Relaxed structures: Fm-3m CaF2(110) on Pnma NaMgF3(010)

4 cells of CaF2(110) on 3 of NaMgF3(010), with [001] along [100]; the film is strained by +3.0% and +0.3% in the plane and −1.6% along its normal. The learned potential PET-MAD placed the film on the substrate, for up to three pairs of terminations. DFT then relaxed up to 6 Å on each side of the interface, with the rest of the substrate held and the rest of the film rigid, and the same atoms of each slab alone.

The interface (40 Ca, 170 F, 30 Mg and 30 Na atoms), relaxed in r2SCAN+rVV10:
270
Lattice="0 5.4421 0 -15.8064 0 0 0 0 50.4" pbc="T T F"
F -12.762 2.548 7.016
F -7.494 2.548 7.016
F -2.225 2.548 7.016
F -10.949 5.267 7.018
F -5.681 5.267 7.018
F -0.412 5.267 7.018
Na -13.104 0.33 7.193
Na -7.835 0.33 7.193
Na -2.566 0.33 7.193
Na -10.606 3.05 7.189
Na -5.337 3.05 7.189
Na -0.069 3.05 7.189
F -14.783 1.641 8.561
F -9.515 1.641 8.561
F -4.246 1.641 8.561
F -14.198 4.364 8.562
F -8.93 4.364 8.562
F -3.661 4.364 8.562
Mg -15.797 0.006 8.917
Mg -10.528 0.006 8.917
Mg -5.259 0.006 8.917
Mg -13.184 2.728 8.915
Mg -7.915 2.728 8.915
Mg -2.647 2.728 8.915
F -12.14 1.087 9.295
F -6.871 1.087 9.295
F -1.603 1.087 9.295
F -11.57 3.808 9.297
F -6.302 3.808 9.297
F -1.033 3.808 9.297
F -15.308 0.169 10.827
F -10.039 0.169 10.827
F -4.771 0.169 10.827
Na -10.619 2.422 10.844
Na -5.35 2.422 10.844
Na -0.081 2.422 10.844
F -13.672 2.887 10.826
F -8.403 2.887 10.826
F -3.135 2.887 10.826
Na -13.095 5.144 10.842
Na -7.826 5.144 10.842
Na -2.557 5.144 10.842
F -12.124 1.101 12.35
F -6.855 1.101 12.35
F -1.586 1.101 12.35
F -11.586 3.822 12.35
F -6.317 3.822 12.35
F -1.048 3.822 12.35
Mg -10.538 0 12.73
Mg -5.269 0 12.73
Mg 0 0 12.73
Mg -13.172 2.721 12.73
Mg -7.903 2.721 12.73
Mg -2.634 2.721 12.73
F -14.758 1.62 13.111
F -9.489 1.62 13.111
F -4.22 1.62 13.111
F -14.22 4.341 13.111
F -8.952 4.341 13.111
F -3.683 4.341 13.111
Na -13.246 0.296 14.618
Na -7.977 0.296 14.618
Na -2.709 0.296 14.618
F -12.663 2.548 14.618
F -7.394 2.548 14.618
F -2.125 2.548 14.618
Na -15.732 3.017 14.618
Na -10.463 3.017 14.618
Na -5.195 3.017 14.618
F -11.047 5.269 14.618
F -5.778 5.269 14.618
F -0.509 5.269 14.618
F -14.758 1.62 16.126
F -9.489 1.62 16.126
F -4.22 1.62 16.126
F -14.22 4.341 16.126
F -8.952 4.341 16.126
F -3.683 4.341 16.126
Mg -10.538 0 16.506
Mg -5.269 0 16.506
Mg 0 0 16.506
Mg -13.172 2.721 16.506
Mg -7.903 2.721 16.506
Mg -2.634 2.721 16.506
F -12.124 1.101 16.887
F -6.855 1.101 16.887
F -1.586 1.101 16.887
F -11.586 3.822 16.887
F -6.317 3.822 16.887
F -1.048 3.822 16.887
F -15.297 0.173 18.395
F -10.028 0.173 18.395
F -4.76 0.173 18.395
Na -10.612 2.425 18.395
Na -5.343 2.425 18.395
Na -0.074 2.425 18.395
F -13.681 2.894 18.395
F -8.412 2.894 18.395
F -3.143 2.894 18.395
Na -13.098 5.146 18.395
Na -7.829 5.146 18.395
Na -2.56 5.146 18.395
F -12.114 1.092 19.914
F -6.86 1.111 19.939
F -1.591 1.094 19.906
F -11.572 3.848 19.941
F -6.319 3.801 19.93
F -1.037 3.806 19.905
Mg -10.508 0.018 20.324
Mg -13.158 2.722 20.268
Mg -7.926 2.731 20.314
Mg -2.63 2.722 20.294
Mg -5.278 5.429 20.291
Mg -0.004 5.437 20.294
F -14.754 1.609 20.636
F -14.22 4.343 20.642
F -3.676 4.336 20.623
F -4.21 1.608 20.685
F -9.525 1.68 20.708
F -8.909 4.393 20.706
Na -2.719 0.324 22.079
F -12.686 2.544 22.138
Na -15.734 3.004 22.064
Na -13.192 0.296 22.15
F -2.072 2.499 22.198
Na -5.204 2.943 22.202
F -0.598 5.217 22.184
F -5.744 5.255 22.189
F -7.508 2.565 22.258
F -10.914 5.412 22.284
Na -7.963 0.258 22.352
Na -10.468 2.969 22.398
F -14.337 4.335 23.47
F -3.541 4.297 23.487
F -14.834 1.57 23.6
F -4.123 1.584 23.769
F -9.011 4.283 23.895
Mg -13.35 2.81 23.962
Mg -2.607 2.753 24.094
Mg -5.072 5.322 24.063
Mg -0.004 5.371 24.07
Mg -7.709 2.835 24.184
F -9.345 1.548 24.322
F -5.946 3.629 24.335
F -11.749 3.804 24.312
Mg -10.667 5.382 24.254
F -6.634 1.104 24.405
F -12.296 1.154 24.394
F -1.533 1.066 24.545
F -0.97 3.733 24.675
F -14.3 2.918 25.875
F -4.353 5.374 25.918
F -3.034 2.764 26.132
F -14.997 0.283 26.169
Ca -5.349 1.934 26.21
F -7.576 3.163 26.164
F -10.804 0.052 26.276
Ca -0.672 2.062 26.298
Ca -12.797 1.422 26.545
Ca -9.109 1.596 26.66
F -11.036 2.672 26.825
F -7.115 0.699 26.908
F -1.245 0.554 27.998
Ca -3.242 4.53 27.952
F -5.176 3.171 28.087
F -1.042 3.296 28.111
Ca -14.955 4.5 28.238
F -12.963 0.165 28.332
F -13.198 2.944 28.3
Ca -10.999 4.299 28.323
Ca -7.092 4.459 28.279
F -9.178 0.235 28.45
F -5.001 0.416 28.361
F -8.994 3.059 28.42
F -3.143 3.13 29.982
F -15.05 0.414 30.063
F -3.069 0.394 30.131
Ca -5.087 1.746 30.122
Ca -1.23 1.764 30.084
F -15.053 3.112 30.145
F -11.098 0.352 30.192
F -7.086 0.383 30.164
Ca -13.04 1.71 30.192
Ca -9.043 1.695 30.213
F -11.082 3.012 30.186
F -7.034 3.068 30.174
F -13.03 0.351 32.028
F -9.078 0.351 32.028
F -5.126 0.351 32.028
F -1.175 0.351 32.028
F -13.029 3.105 32.028
F -9.078 3.105 32.028
F -5.126 3.105 32.028
F -1.175 3.105 32.028
Ca -15.006 4.449 32.028
Ca -11.054 4.449 32.028
Ca -7.102 4.449 32.028
Ca -3.151 4.449 32.028
F -15.005 0.384 33.916
F -11.054 0.384 33.916
F -7.102 0.384 33.916
F -3.151 0.384 33.916
Ca -13.03 1.728 33.916
Ca -9.078 1.728 33.916
Ca -5.127 1.728 33.916
Ca -1.175 1.728 33.916
F -15.005 3.072 33.916
F -11.054 3.072 33.916
F -7.102 3.072 33.916
F -3.151 3.072 33.916
F -13.03 0.351 35.804
F -9.078 0.351 35.804
F -5.126 0.351 35.804
F -1.175 0.351 35.804
F -13.029 3.105 35.804
F -9.078 3.105 35.804
F -5.126 3.105 35.804
F -1.175 3.105 35.804
Ca -15.006 4.449 35.804
Ca -11.054 4.449 35.804
Ca -7.102 4.449 35.804
Ca -3.151 4.449 35.804
F -15.005 0.384 37.693
F -11.054 0.384 37.693
F -7.102 0.384 37.693
F -3.151 0.384 37.693
Ca -13.03 1.728 37.693
Ca -9.078 1.728 37.693
Ca -5.127 1.728 37.693
Ca -1.175 1.728 37.693
F -15.005 3.072 37.693
F -11.054 3.072 37.693
F -7.102 3.072 37.693
F -3.151 3.072 37.693
F -13.029 0.352 39.59
F -9.077 0.352 39.59
F -5.126 0.352 39.59
F -1.174 0.352 39.59
F -13.028 3.103 39.591
F -9.077 3.103 39.591
F -5.125 3.103 39.591
F -1.174 3.103 39.591
Ca -15.005 4.449 39.553
Ca -11.054 4.449 39.553
Ca -7.102 4.449 39.553
Ca -3.151 4.449 39.553
F -15.003 0.392 41.442
F -11.051 0.392 41.442
F -7.1 0.392 41.442
F -3.148 0.392 41.442
F -15.003 3.064 41.444
F -11.052 3.064 41.444
F -7.1 3.064 41.444
F -3.149 3.064 41.444
Ca -13.029 1.728 41.546
Ca -9.077 1.728 41.546
Ca -5.126 1.728 41.546
Ca -1.174 1.728 41.546
Ca -15.003 4.448 43.189
Ca -11.051 4.448 43.189
Ca -7.1 4.448 43.189
Ca -3.148 4.448 43.189
F -13.026 0.279 43.36
F -9.075 0.279 43.36
F -5.123 0.279 43.36
F -1.171 0.279 43.36
F -13.027 3.175 43.368
F -9.075 3.175 43.368
F -5.124 3.175 43.368
F -1.172 3.175 43.368

The strained slab of Fm-3m CaF2(110) alone (40 Ca and 80 F atoms), relaxed in r2SCAN+rVV10:
120
Lattice="0 5.4421 0 -15.8064 0 0 0 0 30.24" pbc="T T F"
F -15.014 0.446 6.633
F -11.063 0.446 6.633
F -7.111 0.446 6.633
F -3.159 0.446 6.633
F -15.014 3.003 6.634
F -11.062 3.003 6.634
F -7.111 3.003 6.634
F -3.159 3.003 6.634
Ca -13.039 1.725 6.789
Ca -9.087 1.725 6.789
Ca -5.135 1.725 6.789
Ca -1.184 1.725 6.789
Ca -15.015 4.446 8.442
Ca -11.063 4.446 8.442
Ca -7.112 4.446 8.442
Ca -3.16 4.446 8.442
F -13.039 0.342 8.54
F -9.087 0.342 8.54
F -5.136 0.342 8.54
F -1.184 0.342 8.54
F -13.039 3.108 8.54
F -9.087 3.108 8.54
F -5.136 3.108 8.54
F -1.184 3.108 8.54
F -15.015 0.379 10.395
F -11.063 0.379 10.395
F -7.112 0.379 10.395
F -3.16 0.379 10.395
Ca -13.04 1.725 10.429
Ca -9.088 1.725 10.429
Ca -5.136 1.725 10.429
Ca -1.185 1.725 10.429
F -15.015 3.071 10.395
F -11.063 3.071 10.395
F -7.112 3.071 10.395
F -3.16 3.071 10.395
F -13.04 0.348 12.288
F -9.088 0.348 12.288
F -5.137 0.348 12.288
F -1.185 0.348 12.288
F -13.04 3.102 12.288
F -9.088 3.102 12.288
F -5.136 3.102 12.288
F -1.185 3.102 12.288
Ca -15.016 4.446 12.288
Ca -11.064 4.446 12.288
Ca -7.113 4.446 12.288
Ca -3.161 4.446 12.288
F -15.015 0.381 14.176
F -11.064 0.381 14.176
F -7.112 0.381 14.176
F -3.161 0.381 14.176
Ca -13.04 1.725 14.176
Ca -9.088 1.725 14.176
Ca -5.137 1.725 14.176
Ca -1.185 1.725 14.176
F -15.016 3.069 14.176
F -11.064 3.069 14.176
F -7.112 3.069 14.176
F -3.161 3.069 14.176
F -13.04 0.348 16.064
F -9.088 0.348 16.064
F -5.137 0.348 16.064
F -1.185 0.348 16.064
F -13.04 3.102 16.064
F -9.088 3.102 16.064
F -5.136 3.102 16.064
F -1.185 3.102 16.064
Ca -15.016 4.446 16.064
Ca -11.064 4.446 16.064
Ca -7.113 4.446 16.064
Ca -3.161 4.446 16.064
F -15.015 0.381 17.952
F -11.064 0.381 17.952
F -7.112 0.381 17.952
F -3.161 0.381 17.952
Ca -13.04 1.725 17.952
Ca -9.088 1.725 17.952
Ca -5.137 1.725 17.952
Ca -1.185 1.725 17.952
F -15.016 3.069 17.953
F -11.064 3.069 17.953
F -7.112 3.069 17.953
F -3.161 3.069 17.953
Ca -15.016 4.446 19.813
Ca -11.064 4.446 19.813
Ca -7.112 4.446 19.813
Ca -3.161 4.446 19.813
F -13.039 0.349 19.85
F -9.087 0.349 19.85
F -5.136 0.349 19.85
F -1.184 0.349 19.85
F -13.039 3.1 19.851
F -9.087 3.1 19.851
F -5.135 3.1 19.851
F -1.184 3.1 19.851
F -15.013 0.389 21.702
F -11.062 0.389 21.702
F -7.11 0.389 21.702
F -3.158 0.389 21.702
F -15.014 3.061 21.704
F -11.062 3.061 21.704
F -7.111 3.061 21.704
F -3.159 3.061 21.704
Ca -13.039 1.725 21.806
Ca -9.087 1.725 21.806
Ca -5.136 1.725 21.806
Ca -1.184 1.725 21.806
Ca -15.013 4.446 23.449
Ca -11.062 4.446 23.449
Ca -7.11 4.446 23.449
Ca -3.158 4.446 23.449
F -13.036 0.277 23.62
F -9.085 0.277 23.62
F -5.133 0.277 23.62
F -1.182 0.277 23.62
F -13.037 3.172 23.628
F -9.086 3.172 23.628
F -5.134 3.172 23.628
F -1.182 3.172 23.628

The interface (40 Ca, 170 F, 30 Mg and 30 Na atoms), relaxed in r2SCAN+rVV10:
270
Lattice="0 5.4421 0 -15.8064 0 0 0 0 50.4" pbc="T T F"
F -12.057 1.197 6.894
F -6.788 1.197 6.894
F -1.519 1.197 6.894
F -11.655 3.922 6.883
F -6.387 3.922 6.883
F -1.118 3.922 6.883
Mg -10.616 0.027 7.351
Mg -5.347 0.027 7.351
Mg -0.078 0.027 7.351
Mg -13.093 2.751 7.351
Mg -7.824 2.751 7.351
Mg -2.555 2.751 7.351
F -14.654 1.542 7.584
F -9.385 1.542 7.584
F -4.116 1.542 7.584
F -14.326 4.262 7.582
F -9.057 4.262 7.582
F -3.788 4.262 7.582
Na -13.281 0.273 9.145
Na -8.012 0.273 9.145
Na -2.743 0.273 9.145
Na -15.694 2.989 9.144
Na -10.425 2.989 9.144
Na -5.156 2.989 9.144
F -12.655 2.574 9.228
F -7.386 2.574 9.228
F -2.118 2.574 9.228
F -11.055 5.287 9.227
F -5.786 5.287 9.227
F -0.518 5.287 9.227
F -14.75 1.612 10.709
F -9.482 1.612 10.709
F -4.213 1.612 10.709
F -14.228 4.332 10.708
F -8.96 4.332 10.708
F -3.691 4.332 10.708
Mg -13.17 2.719 11.123
Mg -7.901 2.719 11.123
Mg -2.633 2.719 11.123
Mg -10.538 5.439 11.124
Mg -5.269 5.439 11.124
Mg -0.001 5.439 11.124
F -12.117 1.108 11.509
F -6.848 1.108 11.509
F -1.58 1.108 11.509
F -11.592 3.83 11.515
F -6.324 3.83 11.515
F -1.055 3.83 11.515
F -15.297 0.173 13.019
F -10.028 0.173 13.019
F -4.76 0.173 13.019
Na -10.612 2.425 13.019
Na -5.343 2.425 13.019
Na -0.074 2.425 13.019
F -13.681 2.894 13.019
F -8.412 2.894 13.019
F -3.143 2.894 13.019
Na -13.098 5.146 13.019
Na -7.829 5.146 13.019
Na -2.56 5.146 13.019
F -12.124 1.101 14.526
F -6.855 1.101 14.526
F -1.586 1.101 14.526
F -11.586 3.822 14.526
F -6.317 3.822 14.526
F -1.048 3.822 14.526
Mg -10.538 0 14.907
Mg -5.269 0 14.907
Mg 0 0 14.907
Mg -13.172 2.721 14.907
Mg -7.903 2.721 14.907
Mg -2.634 2.721 14.907
F -14.758 1.62 15.288
F -9.489 1.62 15.288
F -4.22 1.62 15.288
F -14.22 4.341 15.288
F -8.952 4.341 15.288
F -3.683 4.341 15.288
Na -13.246 0.296 16.795
Na -7.977 0.296 16.795
Na -2.709 0.296 16.795
F -12.663 2.548 16.795
F -7.394 2.548 16.795
F -2.125 2.548 16.795
Na -15.732 3.017 16.795
Na -10.463 3.017 16.795
Na -5.195 3.017 16.795
F -11.047 5.269 16.795
F -5.778 5.269 16.795
F -0.509 5.269 16.795
F -14.758 1.62 18.302
F -9.489 1.62 18.302
F -4.22 1.62 18.302
F -14.22 4.341 18.302
F -8.952 4.341 18.302
F -3.683 4.341 18.302
Mg -10.538 0 18.683
Mg -5.269 0 18.683
Mg 0 0 18.683
Mg -13.172 2.721 18.683
Mg -7.903 2.721 18.683
Mg -2.634 2.721 18.683
F -12.124 1.101 19.064
F -6.855 1.101 19.064
F -1.586 1.101 19.064
F -11.586 3.822 19.064
F -6.317 3.822 19.064
F -1.048 3.822 19.064
F -10.015 0.176 20.533
Na -10.574 2.412 20.521
Na -0.083 2.392 20.546
F -15.313 0.189 20.584
Na -5.315 2.469 20.605
F -8.316 2.841 20.592
F -13.7 2.901 20.554
F -3.127 2.856 20.62
Na -2.534 5.144 20.639
Na -13.14 5.171 20.57
F -4.864 0.193 20.672
Na -7.781 5.203 20.663
F -11.554 3.796 21.982
F -0.955 3.819 21.983
F -12.134 1.121 22.094
F -1.564 1.099 22.134
F -6.293 3.793 22.222
Mg -13.157 2.763 22.414
Mg -10.55 5.433 22.413
Mg -8.008 2.799 22.509
Mg -0.011 5.424 22.546
F -6.764 1.177 22.612
Mg -2.489 2.768 22.576
Mg -5.124 5.37 22.64
F -9.572 1.678 22.685
F -8.839 4.538 22.667
F -14.701 1.59 22.832
F -14.161 4.395 22.816
F -3.445 4.438 22.801
F -4.126 1.647 23.087
Na -13.119 0.466 24.227
Na -10.598 2.886 24.208
F -11.012 5.136 24.236
Na -5.777 2.594 24.271
Na -15.263 3.03 24.328
Na -7.91 0.324 24.428
Na -2.587 0.552 24.436
F -1.675 2.611 24.382
F -12.813 2.742 24.392
F -8.12 2.859 24.489
F -5.4 4.856 24.524
F -0.532 5.069 24.461
F -13.942 0.091 26.19
F -10.611 2.304 26.373
Ca -1.256 3.752 26.43
F -6.608 2.506 26.532
F -3.232 2.577 26.525
F -14.898 2.86 26.513
F -7.098 5.205 26.501
F -3.001 5.233 26.464
Ca -12.635 3.748 26.576
Ca -8.743 3.649 26.712
Ca -4.961 4.045 26.693
F -10.654 4.84 26.81
Ca -14.694 1.091 28.183
F -0.835 5.187 28.169
F -12.717 2.361 28.329
F -1.029 2.441 28.309
Ca -10.776 0.994 28.365
Ca -6.843 1.117 28.433
Ca -2.936 1.181 28.362
F -8.789 2.345 28.468
F -4.899 2.547 28.507
F -12.772 5.12 28.463
F -8.731 5.129 28.515
F -4.9 5.32 28.467
F -14.747 2.454 30.182
Ca -0.875 3.826 30.223
F -14.774 5.176 30.232
F -2.839 5.188 30.209
F -10.797 2.437 30.261
F -6.847 2.484 30.316
F -2.873 2.498 30.296
Ca -12.778 3.787 30.281
Ca -8.825 3.8 30.337
Ca -4.852 3.835 30.34
F -10.786 5.124 30.304
F -6.807 5.161 30.318
Ca -14.736 1.09 32.161
Ca -10.784 1.09 32.161
Ca -6.833 1.09 32.161
Ca -2.881 1.09 32.161
F -12.76 2.434 32.162
F -8.808 2.434 32.162
F -4.857 2.434 32.162
F -0.905 2.434 32.162
F -12.76 5.188 32.161
F -8.808 5.188 32.161
F -4.856 5.188 32.161
F -0.905 5.188 32.161
F -14.735 2.467 34.05
F -10.784 2.467 34.05
F -6.832 2.467 34.05
F -2.881 2.467 34.05
Ca -12.76 3.811 34.05
Ca -8.808 3.811 34.05
Ca -4.857 3.811 34.05
Ca -0.905 3.811 34.05
F -14.736 5.155 34.05
F -10.784 5.155 34.05
F -6.832 5.155 34.05
F -2.881 5.155 34.05
Ca -14.736 1.09 35.938
Ca -10.784 1.09 35.938
Ca -6.833 1.09 35.938
Ca -2.881 1.09 35.938
F -12.76 2.434 35.938
F -8.808 2.434 35.938
F -4.857 2.434 35.938
F -0.905 2.434 35.938
F -12.76 5.188 35.938
F -8.808 5.188 35.938
F -4.856 5.188 35.938
F -0.905 5.188 35.938
F -14.735 2.467 37.826
F -10.784 2.467 37.826
F -6.832 2.467 37.826
F -2.881 2.467 37.826
Ca -12.76 3.811 37.826
Ca -8.808 3.811 37.826
Ca -4.857 3.811 37.826
Ca -0.905 3.811 37.826
F -14.736 5.155 37.826
F -10.784 5.155 37.826
F -6.832 5.155 37.826
F -2.881 5.155 37.826
Ca -14.736 1.09 39.686
Ca -10.784 1.09 39.686
Ca -6.832 1.09 39.686
Ca -2.881 1.09 39.686
F -12.759 2.435 39.724
F -8.807 2.435 39.724
F -4.856 2.435 39.724
F -0.904 2.435 39.724
F -12.759 5.186 39.725
F -8.807 5.186 39.725
F -4.855 5.186 39.725
F -0.904 5.186 39.725
F -14.733 2.475 41.576
F -10.781 2.475 41.576
F -6.83 2.475 41.576
F -2.878 2.475 41.576
F -14.734 5.147 41.578
F -10.782 5.147 41.578
F -6.83 5.147 41.578
F -2.879 5.147 41.578
Ca -12.759 3.811 41.68
Ca -8.807 3.811 41.68
Ca -4.856 3.811 41.68
Ca -0.904 3.811 41.68
Ca -14.733 1.089 43.323
Ca -10.781 1.089 43.323
Ca -6.83 1.089 43.323
Ca -2.878 1.089 43.323
F -12.756 2.363 43.494
F -8.805 2.363 43.494
F -4.853 2.363 43.494
F -0.901 2.363 43.494
F -12.757 5.258 43.502
F -8.806 5.258 43.502
F -4.854 5.258 43.502
F -0.902 5.258 43.502
